Relaxed point defects in CdInPS (R3m)

Each is one defect in a periodic cell, named by the atoms that it adds and removes. Nearby atoms may have rearranged, and its site needn't be the most stable one. Unless it was free, the lattice is the bulk crystal's, which may come from another functional.

Mo in place of one In atom (Cd12In11MoP12S12, charge -2, atomic moments summing to 0.7 μB), relaxed in r2SCAN+rVV10:
48
Lattice="-8.2957 2.3947 -6.7905 -2.0739 -8.3816 -6.7905 -10.3696 1.1974 6.7905" pbc="T T T"
P -10.363 -5.968 -11.041
In -10.392 -3.562 -10.257
S -4.146 -7.172 -7.736
S -14.501 -3.606 -7.731
S -10.361 -3.579 -7.727
S -6.244 -3.59 -7.722
S -8.296 0.021 -7.737
Cd -16.591 -4.783 -6.794
Cd -10.368 -1.182 -6.784
Cd -12.431 -4.764 -6.715
Cd -8.302 -4.781 -6.692
P -16.593 -4.789 -4.26
P -4.17 -4.755 -4.259
P -18.678 -1.171 -4.259
P -14.544 -1.198 -4.281
P -10.356 -1.168 -4.254
P -6.219 -1.214 -4.258
P -12.423 2.414 -4.255
P -8.551 -4.923 -4.166
P -12.258 -4.829 -4.178
In -14.448 -5.92 -3.508
In -6.309 -5.932 -3.511
In -8.306 -2.478 -3.507
In -16.61 -2.388 -3.481
In -12.444 -2.397 -3.525
In -4.106 -2.355 -3.484
In -14.533 1.222 -3.529
In -10.366 1.214 -3.453
In -6.221 1.183 -3.467
Mo -10.416 -5.999 -3.331
S -10.362 -5.967 -0.996
S -12.447 -2.371 -0.957
S -14.512 1.205 -0.96
S -8.309 -2.356 -0.938
S -4.155 -2.388 -0.945
S -10.348 1.224 -0.919
S -6.215 1.217 -0.938
Cd -12.438 -7.164 0.003
Cd -14.511 -3.577 -0.006
Cd -10.375 -3.574 -0.003
Cd -6.257 -3.601 -0.018
Cd -16.589 0.021 -0.005
Cd -12.442 0.017 -0.01
Cd -4.145 0.009 0.006
Cd -8.277 0.017 0.072
P -12.413 0.036 2.523
P -8.252 0.203 2.609
In -10.295 -1.143 3.28

Mo in place of one In atom (Cd12In11MoP12S12, atomic moments summing to 0.9 μB), relaxed in r2SCAN+rVV10:
48
Lattice="-8.2957 2.3947 -6.7905 -2.0739 -8.3816 -6.7905 -10.3696 1.1974 6.7905" pbc="T T T"
P -10.343 -5.976 -11.044
In -10.374 -3.572 -10.262
S -8.287 0.004 -7.753
S -4.138 -7.183 -7.749
S -14.487 -3.604 -7.724
S -10.35 -3.586 -7.729
S -6.266 -3.621 -7.707
Cd -16.549 -4.819 -6.804
Cd -12.41 -4.794 -6.769
Cd -4.162 -4.793 -6.793
Cd -10.364 -1.191 -6.799
Cd -6.232 -1.211 -6.794
Cd -8.335 2.37 -6.777
Cd -8.329 -4.814 -6.717
P -16.566 -4.803 -4.275
P -4.167 -4.785 -4.26
P -18.658 -1.177 -4.275
P -14.54 -1.213 -4.264
P -10.365 -1.188 -4.27
P -6.222 -1.228 -4.26
P -12.425 2.392 -4.268
P -12.276 -4.873 -4.216
P -8.484 -4.903 -4.15
In -14.46 -5.993 -3.5
In -6.265 -5.982 -3.488
In -16.612 -2.413 -3.463
In -12.431 -2.406 -3.507
In -8.314 -2.442 -3.491
In -4.132 -2.392 -3.47
In -14.513 1.21 -3.507
In -10.357 1.199 -3.474
In -6.202 1.172 -3.474
Mo -10.383 -6 -3.306
S -10.367 -5.992 -0.978
S -12.458 -2.406 -0.966
S -14.532 1.183 -0.966
S -8.289 -2.372 -0.935
S -4.146 -2.396 -0.942
S -10.359 1.2 -0.944
S -6.205 1.204 -0.941
Cd -10.37 -3.551 -0.014
Cd -6.231 -3.601 -0.006
Cd -12.449 -0.007 -0.042
Cd -8.281 0.022 0.019
Cd -4.139 -0.001 -0.006
P -12.448 -0.004 2.492
P -8.279 0.179 2.573
In -10.343 -1.151 3.286

Mo in place of one In atom (Cd12In11MoP12S12, charge +2, atomic moments summing to 0.8 μB), loosely relaxed in r2SCAN+rVV10:
48
Lattice="-8.2957 2.3947 -6.7905 -2.0739 -8.3816 -6.7905 -10.3696 1.1974 6.7905" pbc="T T T"
P -10.322 -5.963 -11.046
In -10.382 -3.564 -10.258
S -4.12 -7.176 -7.746
S -14.49 -3.599 -7.695
S -10.347 -3.571 -7.719
S -6.275 -3.627 -7.69
S -8.272 0.014 -7.749
Cd -16.527 -4.847 -6.792
Cd -12.39 -4.802 -6.834
Cd -8.338 -4.818 -6.767
Cd -4.18 -4.796 -6.786
Cd -10.356 -1.174 -6.812
Cd -6.243 -1.225 -6.789
Cd -8.347 2.362 -6.769
P -16.562 -4.808 -4.27
P -4.178 -4.789 -4.258
P -18.658 -1.174 -4.272
P -14.57 -1.232 -4.268
P -10.373 -1.186 -4.282
P -6.23 -1.235 -4.26
P -12.432 2.384 -4.281
P -12.263 -4.934 -4.236
P -8.424 -4.866 -4.121
In -14.501 -6.038 -3.465
In -12.439 -2.361 -3.472
In -14.482 1.178 -3.475
In -10.34 1.212 -3.484
In -6.201 1.163 -3.469
Mo -10.346 -5.979 -3.365
In -6.208 -6.035 -3.435
In -16.636 -2.429 -3.436
In -8.329 -2.361 -3.438
In -4.15 -2.404 -3.449
S -10.341 -5.979 -1.072
S -12.472 -2.423 -0.963
S -14.553 1.178 -0.965
S -8.287 -2.375 -0.907
S -4.137 -2.389 -0.935
S -10.368 1.197 -0.946
S -6.192 1.202 -0.931
Cd -12.461 -0.014 -0.063
Cd -6.204 -3.584 -0.007
Cd -10.384 -3.523 -0.004
Cd -8.279 0.044 -0.048
Cd -4.121 -0.001 -0.02
P -12.458 -0.014 2.47
P -8.326 0.221 2.552
In -10.4 -1.169 3.321

Mo in place of one In atom (Cd12In11MoP12S12, charge +3), loosely relaxed in HSE06:
48
Lattice="-8.2957 2.3947 -6.7905 -2.0739 -8.3816 -6.7905 -10.3696 1.1974 6.7905" pbc="T T T"
P -10.313 -5.96 -11.045
In -10.397 -3.565 -10.253
S -4.113 -7.172 -7.759
S -8.265 0.017 -7.76
S -14.485 -3.597 -7.68
S -10.356 -3.568 -7.716
S -6.278 -3.628 -7.696
Cd -12.384 -4.812 -6.861
Cd -16.519 -4.855 -6.797
Cd -8.345 -4.821 -6.8
Cd -4.189 -4.797 -6.794
Cd -10.354 -1.167 -6.818
Cd -6.247 -1.234 -6.794
Cd -8.358 2.354 -6.771
P -16.569 -4.802 -4.27
P -4.194 -4.79 -4.258
P -18.66 -1.181 -4.273
P -14.558 -1.229 -4.259
P -10.366 -1.182 -4.281
P -6.243 -1.244 -4.259
P -12.428 2.385 -4.283
P -12.202 -4.954 -4.2
P -8.455 -4.887 -4.125
In -14.534 -6.057 -3.458
In -12.428 -2.339 -3.456
In -14.455 1.17 -3.456
In -10.33 1.219 -3.479
In -6.208 1.153 -3.461
In -6.192 -6.057 -3.404
Mo -10.334 -5.971 -3.387
In -16.629 -2.422 -3.429
In -4.161 -2.406 -3.449
In -8.339 -2.341 -3.406
S -10.355 -5.984 -1.142
S -12.474 -2.427 -0.965
S -14.556 1.18 -0.966
S -8.282 -2.37 -0.892
S -4.13 -2.387 -0.943
S -10.373 1.193 -0.942
S -6.193 1.192 -0.925
Cd -12.467 -0.02 -0.069
Cd -8.285 0.055 -0.071
Cd -6.186 -3.573 -0.004
Cd -10.387 -3.51 -0.009
Cd -4.112 -0.003 -0.03
P -12.459 -0.015 2.467
P -8.312 0.287 2.59
In -10.432 -1.185 3.331

Mo in place of one In atom (Cd12In11MoP12S12, charge +2, atomic moments summing to 0.9 μB), loosely relaxed in HSE06:
48
Lattice="-8.2957 2.3947 -6.7905 -2.0739 -8.3816 -6.7905 -10.3696 1.1974 6.7905" pbc="T T T"
P -10.323 -5.966 -11.047
In -10.38 -3.567 -10.261
S -8.274 0.013 -7.751
S -4.122 -7.179 -7.75
S -14.484 -3.603 -7.695
S -10.351 -3.574 -7.727
S -6.273 -3.627 -7.696
Cd -16.528 -4.846 -6.797
Cd -12.386 -4.81 -6.831
Cd -8.344 -4.821 -6.779
Cd -4.179 -4.797 -6.788
Cd -10.36 -1.177 -6.812
Cd -6.242 -1.227 -6.79
Cd -8.344 2.362 -6.778
P -16.559 -4.803 -4.267
P -4.183 -4.793 -4.253
P -18.656 -1.171 -4.268
P -14.551 -1.223 -4.257
P -10.374 -1.189 -4.274
P -6.242 -1.235 -4.254
P -12.439 2.382 -4.275
P -12.25 -4.948 -4.226
P -8.432 -4.873 -4.121
In -14.499 -6.036 -3.463
In -12.433 -2.375 -3.47
In -4.159 -2.404 -3.453
In -14.493 1.189 -3.471
In -10.34 1.213 -3.484
In -6.2 1.166 -3.471
Mo -10.34 -5.974 -3.378
In -6.212 -6.04 -3.427
In -16.624 -2.42 -3.438
In -8.335 -2.367 -3.428
S -10.335 -5.974 -1.107
S -12.469 -2.419 -0.967
S -14.547 1.179 -0.967
S -10.37 1.195 -0.954
S -8.286 -2.367 -0.905
S -4.139 -2.392 -0.942
S -6.196 1.199 -0.936
Cd -12.458 -0.014 -0.052
Cd -6.205 -3.585 -0.005
Cd -10.383 -3.522 -0.007
Cd -4.125 -0.004 -0.022
Cd -8.283 0.052 -0.042
P -12.458 -0.014 2.488
P -8.333 0.243 2.563
In -10.396 -1.165 3.326

Mo in place of one In atom (Cd12In11MoP12S12, charge +1, atomic moments summing to 1.7 μB), relaxed in HSE06:
48
Lattice="-8.2957 2.3947 -6.7905 -2.0739 -8.3816 -6.7905 -10.3696 1.1974 6.7905" pbc="T T T"
P -10.336 -5.974 -11.05
In -10.381 -3.572 -10.265
S -4.132 -7.184 -7.752
S -8.285 0.009 -7.752
S -14.485 -3.605 -7.703
S -10.356 -3.583 -7.735
S -6.259 -3.619 -7.719
Cd -16.542 -4.831 -6.796
Cd -12.395 -4.812 -6.795
Cd -8.328 -4.812 -6.769
Cd -4.171 -4.797 -6.796
Cd -14.51 -1.196 -6.79
Cd -10.363 -1.188 -6.804
Cd -6.238 -1.219 -6.798
Cd -8.327 2.373 -6.788
P -16.56 -4.805 -4.263
P -4.184 -4.794 -4.256
P -18.66 -1.17 -4.264
P -14.53 -1.211 -4.252
P -10.377 -1.192 -4.265
P -6.244 -1.234 -4.259
P -12.442 2.381 -4.265
P -12.278 -4.894 -4.218
P -8.415 -4.865 -4.178
In -14.475 -6.016 -3.48
In -16.608 -2.409 -3.461
In -12.436 -2.411 -3.483
In -4.155 -2.402 -3.464
In -14.525 1.204 -3.483
In -10.35 1.207 -3.48
In -6.205 1.168 -3.474
In -6.237 -6.022 -3.442
In -8.332 -2.399 -3.444
Mo -10.341 -5.975 -3.348
S -10.349 -5.981 -1.041
S -12.46 -2.412 -0.962
S -14.537 1.184 -0.963
S -10.369 1.195 -0.952
S -8.288 -2.368 -0.914
S -4.142 -2.394 -0.945
S -6.206 1.199 -0.944
Cd -10.377 -3.541 -0.005
Cd -12.455 -0.012 -0.041
Cd -8.289 0.045 -0.006
Cd -4.136 -0.002 -0.014
P -12.454 -0.011 2.499
P -8.299 0.188 2.571
In -10.369 -1.153 3.31

Mo in place of one In atom (Cd12In11MoP12S12, atomic moments summing to 0.9 μB), relaxed in HSE06:
48
Lattice="-8.2957 2.3947 -6.7905 -2.0739 -8.3816 -6.7905 -10.3696 1.1974 6.7905" pbc="T T T"
P -10.347 -5.981 -11.046
In -10.373 -3.576 -10.265
S -4.139 -7.185 -7.75
S -8.289 0.003 -7.751
S -14.489 -3.605 -7.724
S -10.356 -3.586 -7.737
S -6.262 -3.62 -7.713
Cd -16.556 -4.815 -6.805
Cd -12.413 -4.798 -6.769
Cd -4.159 -4.793 -6.797
Cd -10.367 -1.193 -6.799
Cd -6.229 -1.21 -6.799
Cd -8.325 2.375 -6.787
Cd -8.334 -4.816 -6.728
P -16.564 -4.799 -4.267
P -4.171 -4.79 -4.256
P -18.659 -1.175 -4.268
P -14.523 -1.208 -4.253
P -10.37 -1.191 -4.261
P -6.233 -1.225 -4.258
P -12.436 2.387 -4.26
P -12.279 -4.886 -4.219
P -8.46 -4.889 -4.158
In -14.458 -5.988 -3.496
In -6.266 -5.987 -3.479
In -16.605 -2.406 -3.464
In -12.43 -2.428 -3.503
In -8.317 -2.44 -3.48
In -4.14 -2.393 -3.472
In -14.535 1.217 -3.504
In -10.357 1.201 -3.47
In -6.203 1.177 -3.476
Mo -10.366 -5.991 -3.317
S -10.359 -5.986 -0.996
S -12.453 -2.402 -0.968
S -14.525 1.186 -0.969
S -8.29 -2.372 -0.933
S -4.148 -2.398 -0.948
S -10.362 1.198 -0.947
S -6.206 1.201 -0.947
Cd -10.37 -3.558 -0.015
Cd -6.232 -3.602 -0.004
Cd -12.448 -0.007 -0.031
Cd -8.284 0.024 0.018
Cd -4.141 -0.004 -0.007
P -12.442 -0.005 2.511
P -8.29 0.183 2.569
In -10.334 -1.151 3.293

Mo in place of one In atom (Cd12In11MoP12S12, charge -1), relaxed in HSE06:
48
Lattice="-8.2957 2.3947 -6.7905 -2.0739 -8.3816 -6.7905 -10.3696 1.1974 6.7905" pbc="T T T"
P -10.365 -5.971 -11.039
In -10.379 -3.565 -10.259
S -4.148 -7.171 -7.744
S -14.495 -3.595 -7.729
S -10.362 -3.576 -7.735
S -6.248 -3.593 -7.731
S -8.298 0.015 -7.745
Cd -2.088 -8.376 -6.788
Cd -16.579 -4.786 -6.804
Cd -10.369 -1.184 -6.787
Cd -12.428 -4.776 -6.724
Cd -8.312 -4.785 -6.707
P -16.576 -4.789 -4.263
P -4.169 -4.771 -4.256
P -18.67 -1.158 -4.261
P -14.529 -1.188 -4.264
P -6.229 -1.203 -4.256
P -12.434 2.409 -4.25
P -12.263 -4.851 -4.187
P -8.498 -4.891 -4.17
P -10.367 -1.173 -4.25
In -14.442 -5.942 -3.507
In -6.295 -5.944 -3.497
In -8.308 -2.456 -3.496
In -16.606 -2.387 -3.483
In -12.438 -2.419 -3.516
In -4.13 -2.37 -3.479
In -14.548 1.239 -3.514
In -10.368 1.213 -3.454
In -6.215 1.197 -3.467
Mo -10.376 -5.975 -3.299
S -10.37 -5.972 -0.966
S -12.45 -2.374 -0.964
S -14.515 1.202 -0.961
S -8.298 -2.355 -0.937
S -4.152 -2.385 -0.949
S -10.36 1.218 -0.931
S -6.215 1.216 -0.943
Cd -14.52 -3.579 -0.01
Cd -10.373 -3.563 -0.012
Cd -6.247 -3.595 -0.012
Cd -16.595 0.013 -0.009
Cd -12.446 0.012 -0.013
Cd -4.147 0.012 0.003
Cd -8.288 0.027 0.065
P -12.434 0.023 2.526
P -8.27 0.211 2.601
In -10.307 -1.128 3.283

Mo in place of one In atom (Cd12In11MoP12S12, charge -3), relaxed in HSE06:
48
Lattice="-8.2957 2.3947 -6.7905 -2.0739 -8.3816 -6.7905 -10.3696 1.1974 6.7905" pbc="T T T"
P -10.359 -5.965 -11.039
In -10.39 -3.559 -10.249
S -4.144 -7.173 -7.723
S -14.513 -3.609 -7.74
S -10.367 -3.574 -7.726
S -6.24 -3.589 -7.717
S -8.293 0.022 -7.725
Cd -16.621 -4.767 -6.798
Cd -10.369 -1.175 -6.785
Cd -12.443 -4.758 -6.726
Cd -8.303 -4.781 -6.706
P -16.587 -4.788 -4.252
P -4.173 -4.76 -4.251
P -14.536 -1.194 -4.28
P -8.546 -4.914 -4.181
P -12.264 -4.836 -4.194
P -18.672 -1.172 -4.249
P -10.359 -1.171 -4.248
P -6.22 -1.213 -4.248
P -12.431 2.414 -4.248
In -14.443 -5.911 -3.491
In -6.32 -5.931 -3.51
In -8.31 -2.48 -3.505
In -16.6 -2.387 -3.469
In -12.446 -2.413 -3.507
In -4.099 -2.356 -3.48
In -14.55 1.227 -3.511
In -10.366 1.217 -3.45
In -6.217 1.185 -3.461
Mo -10.422 -6 -3.377
S -10.361 -5.967 -1.057
S -12.439 -2.371 -0.946
S -8.319 -2.362 -0.947
S -4.163 -2.392 -0.946
S -14.507 1.212 -0.949
S -10.346 1.226 -0.921
S -6.214 1.211 -0.938
Cd -12.409 -7.148 -0.009
Cd -14.502 -3.578 -0.006
Cd -10.377 -3.609 -0.005
Cd -6.268 -3.607 -0.025
Cd -16.582 0.027 -0.004
Cd -12.438 0.019 0
Cd -4.142 0.004 0.007
Cd -8.278 0.006 0.06
P -12.399 0.041 2.543
P -8.262 0.204 2.592
In -10.28 -1.148 3.297

Mo in place of one In atom (Cd12In11MoP12S12, charge -2, atomic moments summing to 2.3 μB), relaxed in HSE06:
48
Lattice="-8.2957 2.3947 -6.7905 -2.0739 -8.3816 -6.7905 -10.3696 1.1974 6.7905" pbc="T T T"
P -10.374 -5.975 -11.006
In -10.382 -3.55 -10.27
S -14.506 -3.592 -7.777
S -4.143 -7.168 -7.729
S -10.366 -3.568 -7.748
S -6.234 -3.583 -7.744
S -8.292 0.019 -7.73
Cd -16.546 -4.804 -6.793
Cd -10.379 -1.185 -6.796
Cd -8.31 -4.783 -6.734
Cd -12.447 -4.747 -6.719
Cd -8.335 2.388 -6.748
P -4.18 -4.767 -4.263
P -14.526 -1.188 -4.283
P -10.378 -1.181 -4.262
P -6.229 -1.214 -4.262
P -12.446 2.401 -4.262
P -12.228 -4.864 -4.193
P -8.562 -4.926 -4.213
P -16.555 -4.797 -4.248
P -18.667 -1.139 -4.25
In -14.413 -5.92 -3.494
In -6.339 -5.941 -3.548
In -8.327 -2.495 -3.546
In -16.601 -2.385 -3.501
In -12.454 -2.447 -3.542
In -4.111 -2.36 -3.501
In -14.581 1.237 -3.541
In -6.204 1.187 -3.479
In -10.387 1.202 -3.442
Mo -10.383 -5.978 -3.161
S -12.448 -2.363 -0.975
S -8.303 -2.362 -0.985
S -4.158 -2.387 -0.968
S -14.504 1.198 -0.974
S -6.21 1.21 -0.957
S -10.35 1.222 -0.921
S -10.368 -5.975 -0.761
Cd -14.508 -3.565 -0.013
Cd -6.264 -3.602 -0.029
Cd -10.372 -3.528 -0.005
Cd -16.577 0.019 -0.011
Cd -12.432 0.02 -0.008
Cd -4.154 0.004 -0.005
Cd -8.272 -0.001 0.074
P -12.407 0.035 2.536
P -8.263 0.251 2.6
In -10.269 -1.117 3.295

Cr in place of one Cd atom (Cd11CrIn12P12S12, charge +4), relaxed in r2SCAN+rVV10:
48
Lattice="-8.2957 2.3947 -6.7905 -2.0739 -8.3816 -6.7905 -10.3696 1.1974 6.7905" pbc="T T T"
P -10.345 -5.973 -11.42
In -10.41 -3.546 -10.32
S -10.375 -3.638 -7.797
S -14.562 -3.593 -7.704
S -6.258 -3.613 -7.716
S -3.814 -7.382 -7.57
S -8.298 0.396 -7.568
Cd -12.467 -4.78 -6.803
Cd -8.335 -4.815 -6.757
Cd -10.481 -1.282 -6.8
Cd -16.546 -4.838 -6.716
P -4.201 -4.796 -4.26
P -14.495 -1.182 -4.278
P -10.327 -1.208 -4.293
P -6.251 -1.242 -4.259
P -12.424 2.436 -4.287
P -16.59 -4.765 -4.189
P -8.344 -4.818 -4.215
P -12.446 -4.748 -4.238
P -18.641 -1.204 -4.195
In -14.491 -5.995 -3.537
In -10.423 -6.015 -3.487
In -12.442 -2.353 -3.459
In -4.144 -2.396 -3.5
In -6.203 1.135 -3.522
In -14.475 1.181 -3.452
In -10.416 1.165 -3.514
In -6.267 -5.979 -3.434
In -16.544 -2.366 -3.436
In -8.313 -2.439 -3.438
S -4.137 -2.39 -0.981
S -10.302 1.234 -1.002
S -6.261 1.209 -1
S -12.427 -2.386 -0.934
S -8.32 -2.43 -0.917
S -14.499 1.21 -0.929
S -10.65 -6.144 -0.754
Cr -12.437 -7.175 -0.071
Cd -6.221 -3.589 -0.018
Cd -14.509 -3.471 0.03
Cd -16.479 -0.056 0.031
Cd -4.274 -0.06 -0.002
Cd -12.377 0.035 -0.048
Cd -8.299 -0.026 -0.005
Cd -10.39 -3.526 0.068
P -12.439 0.004 2.52
P -8.259 -0.02 2.559
In -10.364 -1.167 3.257

Cr in place of one Cd atom (Cd11CrIn12P12S12, atomic moments summing to 3.3 μB), relaxed in r2SCAN+rVV10:
48
Lattice="-8.2957 2.3947 -6.7905 -2.0739 -8.3816 -6.7905 -10.3696 1.1974 6.7905" pbc="T T T"
P -10.363 -5.98 -11.262
In -10.376 -3.623 -10.313
S -10.377 -3.623 -7.769
S -4.081 -7.235 -7.657
S -14.514 -3.595 -7.718
S -6.238 -3.601 -7.71
S -8.306 0.091 -7.659
Cd -16.586 -4.796 -6.765
Cd -12.444 -4.807 -6.776
Cd -8.325 -4.807 -6.77
Cd -4.154 -4.802 -6.796
Cd -14.517 -1.196 -6.784
Cd -10.368 -1.223 -6.821
Cd -6.239 -1.195 -6.798
P -4.155 -4.786 -4.263
P -10.37 -1.211 -4.282
P -6.223 -1.204 -4.265
P -12.456 2.402 -4.28
P -16.579 -4.795 -4.228
P -12.44 -4.799 -4.235
P -8.314 -4.801 -4.227
P -18.663 -1.187 -4.229
P -14.519 -1.201 -4.249
In -10.349 1.209 -3.563
In -6.22 -5.988 -3.461
In -12.44 -2.394 -3.46
In -8.296 -2.394 -3.462
In -4.143 -2.391 -3.474
In -14.513 1.196 -3.459
In -6.252 1.209 -3.525
In -14.511 -5.994 -3.421
In -10.378 -5.996 -3.397
In -16.593 -2.397 -3.448
S -10.346 1.211 -1.008
S -6.252 1.206 -0.98
S -12.44 -2.39 -0.928
S -8.297 -2.392 -0.929
S -4.146 -2.394 -0.942
S -14.512 1.196 -0.927
S -10.428 -6.022 -0.831
Cd -10.373 -3.587 0.025
Cd -12.411 0.018 -0.012
Cd -8.311 0.008 0.01
Cd -4.173 0.013 -0.028
P -12.432 0.006 2.532
P -8.3 0.003 2.552
In -10.371 -1.191 3.369
Cr -10.364 1.209 6.682

Cr in place of one Cd atom (Cd11CrIn12P12S12, charge -2, atomic moments summing to 3.2 μB), relaxed in r2SCAN+rVV10:
48
Lattice="-8.2957 2.3947 -6.7905 -2.0739 -8.3816 -6.7905 -10.3696 1.1974 6.7905" pbc="T T T"
P -10.369 -5.989 -11.262
In -10.362 -3.668 -10.289
S -4.089 -7.226 -7.702
S -14.524 -3.594 -7.719
S -10.379 -3.601 -7.737
S -6.234 -3.599 -7.723
S -8.305 0.081 -7.696
Cd -16.632 -4.777 -6.793
Cd -12.447 -4.794 -6.777
Cd -8.313 -4.801 -6.784
Cd -4.162 -4.828 -6.802
Cd -10.34 -1.195 -6.806
Cd -6.266 -1.189 -6.803
P -16.595 -4.795 -4.254
P -4.133 -4.796 -4.26
P -18.671 -1.197 -4.253
P -14.515 -1.198 -4.25
P -10.367 -1.191 -4.261
P -6.216 -1.184 -4.26
P -12.433 2.394 -4.259
P -12.44 -4.794 -4.239
P -8.297 -4.79 -4.244
In -6.212 -5.984 -3.465
In -16.599 -2.399 -3.463
In -12.434 -2.394 -3.454
In -8.288 -2.385 -3.466
In -4.144 -2.396 -3.471
In -14.508 1.202 -3.455
In -10.307 1.231 -3.503
In -6.281 1.238 -3.496
In -14.524 -5.982 -3.42
In -10.367 -5.989 -3.404
S -10.449 -6.029 -0.891
S -12.447 -2.398 -0.923
S -8.3 -2.399 -0.93
S -4.139 -2.391 -0.935
S -14.524 1.196 -0.924
S -10.364 1.201 -0.95
S -6.231 1.191 -0.945
Cd -10.377 -3.63 -0.002
Cd -6.213 -3.587 0.001
Cd -12.439 0.004 0.002
Cd -8.302 0 0.012
Cd -4.128 0.023 -0.014
P -12.433 0.006 2.54
P -8.297 0 2.551
In -10.371 -1.205 3.374
Cr -10.389 1.194 6.654

Cr in place of one Cd atom (Cd11CrIn12P12S12, charge -1, atomic moments summing to 3.8 μB), loosely relaxed in r2SCAN+rVV10:
48
Lattice="-8.2957 2.3947 -6.7905 -2.0739 -8.3816 -6.7905 -10.3696 1.1974 6.7905" pbc="T T T"
P -10.37 -5.988 -11.244
In -10.364 -3.665 -10.288
S -4.089 -7.226 -7.7
S -14.517 -3.597 -7.724
S -10.377 -3.6 -7.734
S -6.226 -3.594 -7.723
S -8.306 0.081 -7.695
Cd -16.626 -4.779 -6.789
Cd -12.445 -4.8 -6.773
Cd -8.309 -4.799 -6.786
Cd -4.159 -4.833 -6.797
Cd -14.519 -1.198 -6.788
Cd -10.344 -1.192 -6.804
Cd -6.27 -1.182 -6.798
P -16.597 -4.797 -4.253
P -8.294 -4.788 -4.25
P -4.135 -4.795 -4.258
P -18.672 -1.198 -4.252
P -14.517 -1.199 -4.251
P -10.373 -1.192 -4.261
P -6.218 -1.186 -4.258
P -12.436 2.389 -4.259
P -12.444 -4.8 -4.239
In -6.212 -5.987 -3.473
In -16.6 -2.401 -3.468
In -12.437 -2.398 -3.46
In -8.292 -2.385 -3.474
In -4.148 -2.397 -3.471
In -14.514 1.203 -3.462
In -10.31 1.229 -3.505
In -6.28 1.236 -3.496
In -14.528 -5.985 -3.418
In -10.363 -5.986 -3.417
S -10.421 -6.014 -0.906
S -12.447 -2.398 -0.927
S -8.299 -2.393 -0.934
S -4.146 -2.394 -0.933
S -14.523 1.195 -0.929
S -10.368 1.197 -0.948
S -6.229 1.192 -0.943
Cd -10.376 -3.626 0.003
Cd -12.445 0 0.009
Cd -8.305 0.003 0.017
Cd -4.127 0.019 -0.011
P -12.438 0.005 2.543
P -8.304 0.001 2.551
In -10.375 -1.207 3.375
Cr -10.362 1.21 6.66

Cr in place of one Cd atom (Cd24CrIn25P25S25, charge +2, atomic moments summing to 1.9 μB), relaxed in r2SCAN+rVV10:
100
Lattice="10.3696 5.9869 -6.7905 10.3696 -5.9869 6.7905 0 -11.9737 -6.7905" pbc="T T T"
P 10.367 -5.987 -11.341
In 8.27 -7.205 -10.335
In 12.461 -7.204 -10.328
In 10.366 -3.572 -10.33
S 8.326 -7.167 -7.814
S 12.401 -7.165 -7.811
S 10.366 -3.639 -7.812
S 6.19 -10.773 -7.736
S 10.364 -10.79 -7.747
S 14.54 -10.771 -7.736
S 4.134 -7.216 -7.734
S 16.602 -7.222 -7.73
S 6.207 -3.589 -7.745
S 14.525 -3.588 -7.735
S 8.314 0.022 -7.735
S 12.418 0.029 -7.73
S 1.864 -10.915 -7.613
S 18.874 -10.918 -7.618
S 10.367 3.857 -7.619
Cd 6.253 -8.364 -6.818
Cd 10.361 -8.391 -6.812
Cd 14.475 -8.363 -6.819
Cd 8.283 -4.792 -6.813
Cd 12.444 -4.79 -6.807
Cd 10.366 -1.244 -6.822
P 8.288 -11.965 -4.269
P 12.446 -11.962 -4.271
P 16.579 -11.96 -4.268
P 2.092 -8.381 -4.251
P 6.238 -8.373 -4.286
P 10.364 -8.377 -4.283
P 14.493 -8.372 -4.288
P 18.643 -8.382 -4.261
P 4.151 -4.801 -4.268
P 8.297 -4.799 -4.285
P 12.433 -4.798 -4.28
P 16.581 -4.806 -4.27
P 6.231 -1.204 -4.271
P 10.366 -1.228 -4.29
P 14.501 -1.203 -4.27
P 8.3 2.373 -4.272
P 12.432 2.373 -4.263
P 4.157 -11.958 -4.25
In 6.237 -13.178 -3.461
In 14.501 -13.173 -3.466
In 10.369 -13.141 -3.472
In 4.18 -9.56 -3.46
In 8.301 -9.571 -3.471
In 12.429 -9.569 -3.472
In 16.553 -9.563 -3.473
In 2.079 -5.973 -3.463
In 6.231 -5.986 -3.473
In 10.365 -5.99 -3.472
In 14.5 -5.987 -3.472
In 18.655 -5.977 -3.468
In 4.174 -2.414 -3.474
In 8.296 -2.414 -3.475
In 12.436 -2.412 -3.473
In 16.559 -2.417 -3.481
In 6.213 1.177 -3.468
In 10.363 1.151 -3.476
In 14.522 1.178 -3.468
S 10.373 -13.159 -0.935
S 8.293 -9.582 -0.94
S 12.439 -9.578 -0.941
S 6.218 -5.989 -0.942
S 10.367 -5.988 -0.933
S 14.515 -5.989 -0.941
S 4.164 -2.4 -0.937
S 8.296 -2.398 -0.942
S 12.44 -2.396 -0.941
S 16.571 -2.406 -0.944
Cd 8.318 -14.336 0.017
Cd 12.426 -14.336 0.028
Cd 6.225 -10.79 -0.01
Cd 14.507 -10.786 -0.009
Cd 10.368 -10.745 0.024
Cd 4.138 -7.175 -0.011
Cd 8.293 -7.187 -0.01
Cd 12.441 -7.185 -0.005
Cd 16.592 -7.181 -0.013
Cd 2.118 -3.589 0.016
Cd 6.251 -3.612 0.021
Cd 10.368 -3.595 -0.004
Cd 14.484 -3.612 0.022
Cd 18.62 -3.594 0.005
Cd 4.18 -0.038 0.032
Cd 8.284 -0.005 -0.01
Cd 12.444 -0.002 -0.013
Cd 16.554 -0.042 0.011
P 8.275 -7.198 2.541
P 12.459 -7.197 2.547
P 10.368 -10.755 2.573
P 6.238 -3.606 2.569
P 10.367 -3.575 2.55
P 14.498 -3.604 2.572
In 10.367 -8.344 3.311
In 8.323 -4.816 3.312
In 12.412 -4.812 3.314
Cr 10.37 -5.979 6.7
